Relaxed surfaces of Cs2ZrTe3O12 (R-3m)

Miller indices refer to the conventional cell with roughly a = 7.3 Å, c = 18.3 Å. A slab's termination, or an adsorbate's site, needn't be the most stable one. Unless it was free, the lattice is the bulk crystal's, which may come from another functional.

A (31-42) slab (12 Cs, 72 O, 18 Te and 6 Zr atoms), relaxed in r2SCAN with the first 39 atoms held:
108
Lattice="7.399 0 0 0.5604 21.955 0 0 0 26.4512" pbc="T T F"
Cs 5.876 12.208 11.412
O 5.441 0.65 11.615
O 4.373 6.915 11.727
Zr 0 0 11.842
Te 3.699 0 11.842
O 7.135 6.816 11.794
O 0.825 15.139 11.891
O 3.586 15.04 11.958
O 2.518 21.305 12.07
Cs 2.083 9.747 12.273
O 5.741 9.2 12.465
O 3.306 4.302 12.642
O 0.544 4.421 12.633
Te 1.92 3.044 12.699
Te 2.2 14.022 12.699
O 3.295 1.667 12.764
O 0.534 1.786 12.755
O 6.058 18.843 12.932
Cs 2.317 18.296 13.124
O 1.881 6.739 13.327
O 0.814 13.003 13.439
O 3.575 12.905 13.507
Zr 3.84 6.089 13.555
Te 7.539 6.089 13.555
O 4.664 21.227 13.603
O 7.426 21.129 13.67
O 5.798 5.438 13.783
Cs 5.922 15.836 13.986
O 2.182 15.289 14.177
O 4.384 10.51 14.346
Te 5.759 9.133 14.411
O 7.145 10.391 14.354
Te 6.04 20.11 14.411
O 7.135 7.756 14.477
O 4.373 7.875 14.468
O 1.938 2.977 14.645
Cs 5.596 2.43 14.836
O 5.721 12.827 15.04
O 4.654 19.092 15.152
O 5.837 10.099 7.923
O 3.004 2.162 8.022
Te 3.964 9.598 8.332
O 7.447 16.549 8.382
O 1.984 8.847 8.509
O 0.468 3 8.617
Zr 7.57 9.586 8.778
O 4.94 17.408 8.755
O 3.607 11.439 8.942
Cs 2.191 19.451 8.878
O 0.957 11.491 8.993
O 5.513 18.613 9.007
O 3.597 14.023 9.124
Te 1.757 1.896 9.308
O 6.267 7.439 9.271
O 0.833 14.022 9.289
Te 2.246 12.794 9.388
Cs 1.629 5.816 9.568
O 0.548 0.586 9.897
Cs 5.325 3.215 10.021
Te 7.8 15.876 10.026
O 2.224 16.449 9.957
O 3.241 0.738 10.122
Zr 4.176 15.914 10.139
O 4.322 9.135 10.16
O 6.075 15.14 10.378
O 7.159 9.378 10.637
O 2.019 3.124 10.764
O 7.335 20.133 10.844
Te 5.781 7.96 10.992
Te 5.975 18.858 11.021
O 4.591 20.211 10.981
O 7.393 17.513 11.051
O 2.304 12.596 11.265
O 4.642 17.517 11.297
O 7.421 18.923 15.131
Zr 0.323 12.204 15.229
Te 3.958 12.197 15.236
O 0.55 5.425 15.299
O 3.295 5.364 15.366
O 2.243 11.485 15.469
O 0.816 16.608 15.871
O 3.676 16.42 16.003
O 6.149 21.23 15.99
O 0.773 13.95 16.104
Te 1.945 4.264 16.225
O 3.577 13.791 16.209
Te 2.198 15.217 16.192
Cs 2.028 8.116 16.381
O 5.794 9.021 16.444
Cs 1.43 0.448 16.608
O 0.482 3.265 16.837
Zr 4.154 18.192 16.837
Te 7.746 18.192 16.829
O 3.298 3.208 16.951
O 2.176 18.578 17.04
O 4.364 11.427 17.089
O 7.226 11.4 17.237
O 6.075 17.339 17.161
Cs 5.629 4.995 17.594
O 1.84 5.493 17.643
Te 5.783 10.388 17.733
O 3.914 0.399 17.91
O 7.394 19.642 17.923
Te 5.804 21.158 17.923
O 2.137 15.417 17.995
Cs 5.966 14.549 18.073
O 4.723 19.621 18.162
O 7.128 21.947 18.842

A (10-12) slab (12 Cs, 72 O, 18 Te and 6 Zr atoms), relaxed in r2SCAN with the first 42 atoms held:
108
Lattice="7.2575 0 0 0 22.1969 0 0 0 26.8025" pbc="T T F"
O 1.421 12.138 11.643
O 5.836 12.138 11.643
O 2.208 3.846 11.706
O 5.05 3.846 11.706
Te 1.814 19.091 11.675
Te 5.443 19.091 11.675
O 3.629 19.744 11.945
Cs 3.629 9.202 12.114
O 0 9.831 12.19
Te 3.629 4.886 12.538
O 2.177 14.501 12.54
O 5.081 14.501 12.54
Zr 3.629 15.984 12.538
O 2.177 17.468 12.536
O 5.081 17.468 12.536
O 0 22.138 12.886
Cs 3.629 0.57 12.961
O 3.629 12.225 13.13
O 2.208 5.925 13.37
O 5.05 5.925 13.37
Te 1.814 12.878 13.401
Te 5.443 12.878 13.401
O 1.421 19.831 13.432
O 5.836 19.831 13.432
O 0 13.532 13.672
Cs 0 2.989 13.841
O 3.629 3.618 13.916
O 1.452 8.289 14.267
O 5.805 8.289 14.267
Zr 0 9.772 14.265
O 1.452 11.255 14.263
O 5.805 11.255 14.263
Te 0 20.87 14.265
O 3.629 15.925 14.613
Cs 0 16.555 14.688
O 0 6.012 14.857
Te 1.814 6.666 15.128
Te 5.443 6.666 15.128
O 1.421 21.91 15.097
O 5.836 21.91 15.097
O 2.208 13.618 15.159
O 5.05 13.618 15.159
O 4.623 9.992 7.361
Te 6.002 9.173 8.175
O 1.195 1.942 8.329
O 6.112 1.919 8.333
O 2.25 7.223 8.636
O 0.028 1.189 8.668
O 5.244 7.504 8.741
Cs 3.638 21.732 8.82
O 5.112 4.477 8.91
O 2.228 4.505 8.97
Zr 3.664 6.229 9.063
Cs 3.407 11.941 9.158
Te 3.626 17.327 9.158
O 7.148 12.285 9.341
O 3.655 2.261 9.757
O 2.208 18.379 9.817
O 5.046 18.378 9.817
O 1.331 9.968 9.937
Te 1.847 3.041 9.976
Te 5.457 3.046 9.971
O 5.773 9.921 9.963
O 0.022 3.609 10.314
O 3.625 15.909 10.3
Cs 7.23 14.833 10.537
Te 0.047 11.04 10.689
Cs 0.292 7.001 10.805
O 1.458 20.716 10.779
O 5.808 20.718 10.782
Zr 0.01 0.038 10.93
O 1.509 1.399 10.906
O 5.79 1.413 10.917
O 3.607 6.14 11.161
O 0 18.437 11.369
O 3.629 7.32 15.434
O 7.236 19.616 15.642
O 2.162 2.146 15.885
O 5.137 2.16 15.896
Zr 3.639 3.521 15.873
O 2.18 5.038 16.02
O 5.087 5.041 16.024
Cs 3.921 18.755 15.998
Te 3.676 14.716 16.114
Cs 3.601 10.923 16.265
O 7.254 9.847 16.503
O 3.651 22.147 16.488
Te 1.828 0.513 16.831
Te 5.476 0.518 16.827
O 2.145 15.835 16.84
O 4.96 15.789 16.865
O 0.026 1.298 17.045
O 1.418 7.378 16.985
O 5.837 7.377 16.986
O 3.519 13.472 17.462
Te 7.255 8.429 17.645
Cs 7.036 13.815 17.644
Zr 0.035 19.527 17.739
O 5.856 21.251 17.832
O 1.483 21.279 17.892
Cs 0.009 4.024 17.982
O 3.657 2.371 18.134
O 1.616 18.252 18.061
O 5.878 18.534 18.167
O 2.483 1.64 18.47
O 4.823 1.618 18.473
Te 2.374 16.583 18.627
O 0.994 15.764 19.441

A (10-17) slab (10 Cs, 60 O, 15 Te and 5 Zr atoms), relaxed in r2SCAN with the first 35 atoms held:
90
Lattice="7.2575 0 0 -3.6288 15.8828 0 0 0 28.2913" pbc="T T F"
Zr 3.629 2.748 11.943
Te -1.814 10.69 11.943
Te 1.814 10.69 11.943
O 3.629 9.994 12.071
O 0 7.473 12.583
O 2.177 1.504 12.751
O 5.081 1.504 12.751
Cs 3.629 6.904 12.862
O -2.208 12.266 13.016
O 2.208 12.266 13.016
Te 3.629 13.591 13.15
O -2.208 14.916 13.283
O 2.208 14.916 13.283
Cs 0 4.396 13.438
O -1.452 9.796 13.548
O 1.452 9.796 13.548
O 3.629 3.827 13.717
O 0 1.306 14.228
Te 1.814 0.61 14.357
Te 5.443 0.61 14.357
Zr 0 8.552 14.357
O 0 15.797 14.485
O 3.629 13.277 14.996
O -1.452 7.308 15.165
O 1.452 7.308 15.165
Cs 0 12.708 15.275
O 2.208 2.187 15.43
O 5.05 2.187 15.43
Te 3.629 3.512 15.563
O 2.208 4.837 15.697
O 5.05 4.837 15.697
Cs 3.629 10.199 15.851
O -2.177 15.599 15.962
O 2.177 15.599 15.962
O 0 9.63 16.13
O 2.409 1.165 7.369
O 3.723 13.158 7.652
O 4.98 3.173 8.215
O 3.859 14.348 8.341
O 4.843 0.373 8.441
Te 3.707 1.816 8.447
O 2.271 3.441 8.56
Cs 3.466 8.662 8.709
O -0.066 7.898 8.896
O 3.41 5.762 9.264
Te 5.397 5.01 9.355
O 0.048 4.313 9.538
Cs 0.129 1.226 9.587
Te 1.843 4.82 9.748
Zr 3.644 12.744 9.675
O 3.266 1.608 10.266
O -2.148 11.626 10.3
O 2.153 11.624 10.301
O 1.395 6.449 10.668
O 5.759 6.425 10.736
Te -0.074 7.761 10.701
O 4.929 3.946 10.837
O -1.487 9.144 10.873
O 1.398 9.149 10.875
Cs 0.059 14.579 11.09
O 3.626 13.954 11.276
O 2.125 4.058 11.393
O -0.004 11.416 11.838
O 3.665 7.058 16.735
O 0.028 5.666 16.847
Te 1.815 6.422 16.76
Te 5.501 6.407 16.772
Zr 3.622 14.449 16.926
O -2.398 12.78 17.313
O 3.621 3.14 17.419
Cs 0.018 2.45 17.567
O 1.501 8.007 17.793
O 1.287 10.889 17.811
O -1.323 7.909 17.903
Te 0.049 9.344 17.993
O 2.169 13.449 18.104
O -1.56 10.456 18.238
Cs 3.516 0.062 18.27
O 2.133 5.5 18.413
O 5.168 5.452 18.403
O -3.105 15.467 18.438
Zr 3.639 4.368 19.03
Te -2.006 12.159 19.006
O -0.205 12.914 18.969
Te 1.631 12.096 19.255
O 3.457 11.288 19.382
O 0.346 9.323 19.788
Cs 3.589 8.4 19.931
O 3.64 2.652 20.164
O 3.652 3.833 20.979

A (10-17) slab (10 Cs, 60 O, 15 Te and 5 Zr atoms), relaxed in r2SCAN with the first 35 atoms held:
90
Lattice="7.2575 0 0 -3.6288 15.8828 0 0 0 28.2913" pbc="T T F"
Zr 3.629 2.748 11.943
Te -1.814 10.69 11.943
Te 1.814 10.69 11.943
O 3.629 9.994 12.071
O 0 7.473 12.583
O 2.177 1.504 12.751
O 5.081 1.504 12.751
Cs 3.629 6.904 12.862
O -2.208 12.266 13.016
O 2.208 12.266 13.016
Te 3.629 13.591 13.15
O -2.208 14.916 13.283
O 2.208 14.916 13.283
Cs 0 4.396 13.438
O -1.452 9.796 13.548
O 1.452 9.796 13.548
O 3.629 3.827 13.717
O 0 1.306 14.228
Te 1.814 0.61 14.357
Te 5.443 0.61 14.357
Zr 0 8.552 14.357
O 0 15.797 14.485
O 3.629 13.277 14.996
O -1.452 7.308 15.165
O 1.452 7.308 15.165
Cs 0 12.708 15.275
O 2.208 2.187 15.43
O 5.05 2.187 15.43
Te 3.629 3.512 15.563
O 2.208 4.837 15.697
O 5.05 4.837 15.697
Cs 3.629 10.199 15.851
O -2.177 15.599 15.962
O 2.177 15.599 15.962
O 0 9.63 16.13
O 2.421 1.177 7.351
O 3.73 13.138 7.649
O 4.98 3.189 8.213
O 3.9 14.33 8.332
Te 3.704 1.83 8.443
O 4.859 0.403 8.454
O 2.273 3.452 8.553
Cs 3.47 8.67 8.708
O -0.071 7.894 8.897
O 3.412 5.767 9.269
Te 5.398 5.013 9.358
O 0.05 4.315 9.533
Cs 0.137 1.216 9.559
Te 1.844 4.824 9.749
Zr 3.648 12.741 9.674
O 3.257 1.617 10.261
O -2.146 11.622 10.298
O 2.154 11.622 10.301
O 5.762 6.422 10.741
O 1.395 6.451 10.668
Te -0.074 7.764 10.702
O 4.93 3.945 10.837
O -1.488 9.143 10.874
O 1.397 9.148 10.874
Cs 0.059 14.584 11.093
O 3.628 13.953 11.275
O 2.126 4.061 11.393
O -0.004 11.415 11.835
O 3.663 7.054 16.738
O 0.027 5.662 16.841
Te 1.812 6.421 16.761
Te 5.501 6.407 16.772
Zr 3.62 14.455 16.933
O 3.622 3.14 17.42
O -2.438 12.794 17.359
Cs 0.013 2.482 17.559
O 1.494 7.997 17.8
O 1.336 10.846 17.831
O -1.322 7.899 17.901
Te 0.047 9.343 17.994
O 2.189 13.49 18.134
O -1.574 10.443 18.203
Cs 3.526 0.063 18.251
O 5.169 5.443 18.401
O 2.13 5.49 18.411
O -3.118 15.546 18.412
O -0.18 12.89 18.708
Zr 3.639 4.368 19.028
Te -1.973 12.135 19.021
Te 1.618 12.114 19.246
O 3.459 11.325 19.37
O 0.304 9.315 19.793
Cs 3.592 8.442 19.917
O 3.648 2.65 20.171
O 3.655 3.825 20.982

A (02-21) slab (16 Cs, 96 O, 24 Te and 8 Zr atoms), relaxed in r2SCAN with the first 56 atoms held:
144
Lattice="12.896 0 0 4.0843 13.9285 0 0 0 28.7689" pbc="T T F"
O 9.914 4.656 12.413
O 11.957 11.62 12.413
O 7.061 0.198 12.548
O 7.878 2.985 12.548
O 9.103 7.162 12.548
O 9.92 9.949 12.548
Cs 2.069 6.957 12.673
Cs 4.111 13.921 12.673
O 5.018 2.31 12.96
O 7.06 9.274 12.96
Te 3.224 2.836 13.063
Te 9.672 2.836 13.063
Te 10.693 6.318 13.063
Te 5.266 9.8 13.063
Te 11.714 9.8 13.063
Te 12.735 13.283 13.063
O 1.43 3.362 13.166
O 3.472 10.327 13.166
Cs 6.422 5.68 13.453
Cs 8.464 12.644 13.453
O 11.466 2.688 13.578
O 12.283 5.474 13.578
O 13.508 9.652 13.578
O 14.326 12.439 13.578
O 9.43 1.016 13.713
O 11.472 7.981 13.713
O 2.982 1.426 14.384
O 3.781 4.154 14.384
O 5.024 8.391 14.384
O 5.823 11.118 14.384
Zr 12.896 3.782 14.612
Zr 14.938 10.746 14.612
O 9.115 3.409 14.839
O 9.914 6.137 14.839
O 11.157 10.374 14.839
O 11.957 13.101 14.839
O 3.466 6.547 15.51
O 5.509 13.511 15.51
O 0.613 2.089 15.645
O 1.43 4.876 15.645
O 2.655 9.053 15.645
O 3.472 11.84 15.645
Cs 6.474 1.883 15.771
Cs 8.517 8.847 15.771
O 11.466 4.201 16.057
O 13.508 11.165 16.057
Te 2.203 1.245 16.16
Te 3.224 4.727 16.16
Te 9.672 4.727 16.16
Te 4.245 8.209 16.16
Te 5.266 11.691 16.16
Te 11.714 11.691 16.16
O 7.878 5.253 16.263
O 9.92 12.217 16.263
Cs 10.827 0.607 16.55
Cs 12.87 7.571 16.55
O 3.445 0.306 8.236
O 5.487 7.27 8.236
O 11.47 6.539 8.646
O 13.512 13.503 8.646
Zr 12.671 0.294 8.848
O 11.125 1.701 8.777
Zr 14.713 7.259 8.848
O 13.168 8.665 8.777
O 2.911 5.444 9.023
O 4.954 12.408 9.023
O 3.394 2.923 9.319
O 5.436 9.887 9.319
Cs 8.68 5.343 9.355
Cs 10.722 12.308 9.355
O 1.243 1.285 9.573
O 3.285 8.249 9.573
Te 9.8 0.799 9.942
Te 3.214 1.004 9.874
Te 11.843 7.763 9.942
Te 5.256 7.969 9.874
O 8.038 1.586 10.028
O 10.08 8.55 10.028
Te 4.168 4.505 10.077
Te 6.21 11.469 10.077
O 5.835 3.708 10.313
O 13.627 6.766 10.319
O 7.877 10.672 10.313
O 15.669 13.73 10.319
O 5.015 0.866 10.479
Cs 12.767 3.886 10.484
O 7.057 7.83 10.479
Cs 14.809 10.85 10.484
O 4.873 6.172 10.723
O 6.916 13.136 10.723
O 10.326 2.149 11.301
O 11.334 6.447 11.288
O 12.368 9.113 11.301
O 13.376 13.411 11.288
Zr 6.521 1.871 11.41
Zr 8.563 8.836 11.41
O 2.668 1.592 11.677
O 4.71 8.556 11.677
O 3.363 4.335 11.761
O 5.405 11.3 11.761
O 3.821 0.398 16.674
O 5.029 4.632 16.725
O 5.863 7.362 16.674
O 7.072 11.596 16.725
O 3.048 2.898 16.786
O 5.091 9.862 16.786
O 10.287 6.1 17.396
O 12.329 13.065 17.396
O 9.457 3.302 17.533
O 11.499 10.266 17.533
Zr 6.412 5.735 17.75
Zr 8.454 12.699 17.75
O 1.437 1.021 17.906
O 2.655 5.371 17.907
O 3.479 7.985 17.906
O 4.698 12.335 17.907
O 7.893 1.496 18.434
O 9.935 8.461 18.434
O 6.883 3.97 18.84
O 8.925 10.934 18.84
O 7.906 6.839 18.9
O 9.948 13.804 18.9
Te 9.741 6.631 19.123
Te 11.784 13.595 19.123
Te 8.503 3.195 19.22
Te 10.546 10.159 19.22
O 5.132 6.186 19.281
O 7.174 13.15 19.281
Te 3.308 6.581 19.366
Te 5.351 13.545 19.366
O 9.468 4.804 19.742
O 11.511 11.768 19.742
Cs 3.912 2.594 19.753
Cs 5.954 9.558 19.753
O 11.231 6.687 20.116
O 13.273 13.651 20.116
O 1.037 1.094 20.402
Cs 12.792 3.966 20.377
O 3.079 8.058 20.402
Cs 14.834 10.931 20.377
O 2.617 5.302 20.465
O 4.659 12.266 20.465
O 8.813 2.499 20.83
O 10.855 9.463 20.83

A (02-27) slab (12 Cs, 72 O, 18 Te and 6 Zr atoms), relaxed in r2SCAN with the first 41 atoms held:
108
Lattice="7.2575 0 0 3.6288 19.0742 0 0 0 28.2387" pbc="T T F"
O 7.258 0.934 12.011
O 7.258 16.313 12.209
O 5.836 18.536 12.233
O 8.679 18.536 12.233
Zr 7.258 14.242 12.34
O 5.836 9.948 12.447
O 8.679 9.948 12.447
O 7.258 12.17 12.471
O 3.629 8.475 12.669
O 2.177 2.151 12.873
O 5.081 2.151 12.873
Cs 3.629 12.153 13.105
Te 1.814 8.265 13.345
Te 5.443 8.265 13.345
Te 7.258 17.802 13.345
Cs 7.258 4.377 13.585
O 5.805 14.38 13.817
O 8.71 14.38 13.817
O 7.258 8.055 14.02
O 3.629 4.36 14.218
O 2.208 6.582 14.243
O 5.05 6.582 14.243
Zr 3.629 2.288 14.35
O 3.629 0.217 14.481
O 5.836 17.069 14.456
O 8.679 17.069 14.456
O 3.629 15.596 14.679
O 2.177 9.271 14.882
O 5.081 9.271 14.882
Cs 7.258 0.2 15.114
Te 3.629 5.849 15.354
Te 5.443 15.386 15.354
Te 9.072 15.386 15.354
Cs 7.258 11.498 15.594
O 2.177 2.426 15.826
O 5.081 2.426 15.826
O 7.258 15.176 16.03
O 3.629 11.481 16.228
O 5.05 13.703 16.252
O 9.465 13.703 16.252
Zr 3.629 9.409 16.359
O 3.629 18.467 7.19
O 4.966 13.903 7.934
O 9.549 13.903 7.934
O 7.258 2.655 7.975
Zr 7.258 0.605 8.478
O 1.413 4.975 8.537
O 5.844 4.975 8.537
Cs 7.258 16.992 8.598
O 7.258 13.12 8.83
O 1.406 6.277 9.013
O 5.852 6.277 9.013
Te 5.435 13.084 9.439
Te 9.08 13.084 9.439
Te 7.258 3.787 9.461
Cs 3.629 9.014 9.661
O 1.504 0.104 9.787
O 5.754 0.104 9.787
O 3.629 12.531 10.002
O 7.258 9.134 10.195
O 5.796 11.33 10.19
O 8.719 11.33 10.19
O 1.408 2.784 10.352
O 5.849 2.784 10.352
Zr 7.258 7.058 10.384
O 3.629 1.386 10.665
O 7.258 5.043 10.856
O 5.697 14.203 10.887
O 8.818 14.203 10.887
Cs 3.629 4.9 11.11
Te 1.833 1.141 11.341
Te 5.425 1.141 11.341
Te 7.258 10.636 11.335
O 1.491 7.287 11.779
O 5.767 7.287 11.779
Cs 3.629 16.485 11.76
O 2.198 5.135 16.413
O 5.059 5.135 16.413
O 3.629 7.35 16.471
O 7.258 3.492 16.627
O 5.091 16.371 16.876
O 9.424 16.371 16.876
Cs 7.258 7.119 17.101
Te 1.804 3.458 17.374
Te 5.454 3.458 17.374
Te 3.629 13.003 17.37
Cs 7.258 18.502 17.65
O 2.17 9.371 17.867
O 5.087 9.371 17.867
O 3.629 18.612 17.912
O 3.629 3.267 18.013
O 1.479 1.735 18.339
O 5.779 1.735 18.339
O 7.258 10.81 18.378
O 5.076 12.226 18.46
O 9.439 12.226 18.46
O 3.629 14.417 18.549
Zr 3.629 16.517 18.543
O 1.397 4.461 18.842
O 5.861 4.461 18.842
Te 7.258 0.883 19.141
Cs 7.258 14.788 19.155
Te 5.48 10.543 19.277
Te 9.035 10.543 19.277
Cs 3.629 6.223 19.415
O 5.139 16.909 19.695
O 9.376 16.909 19.695
O 3.629 10.383 19.982
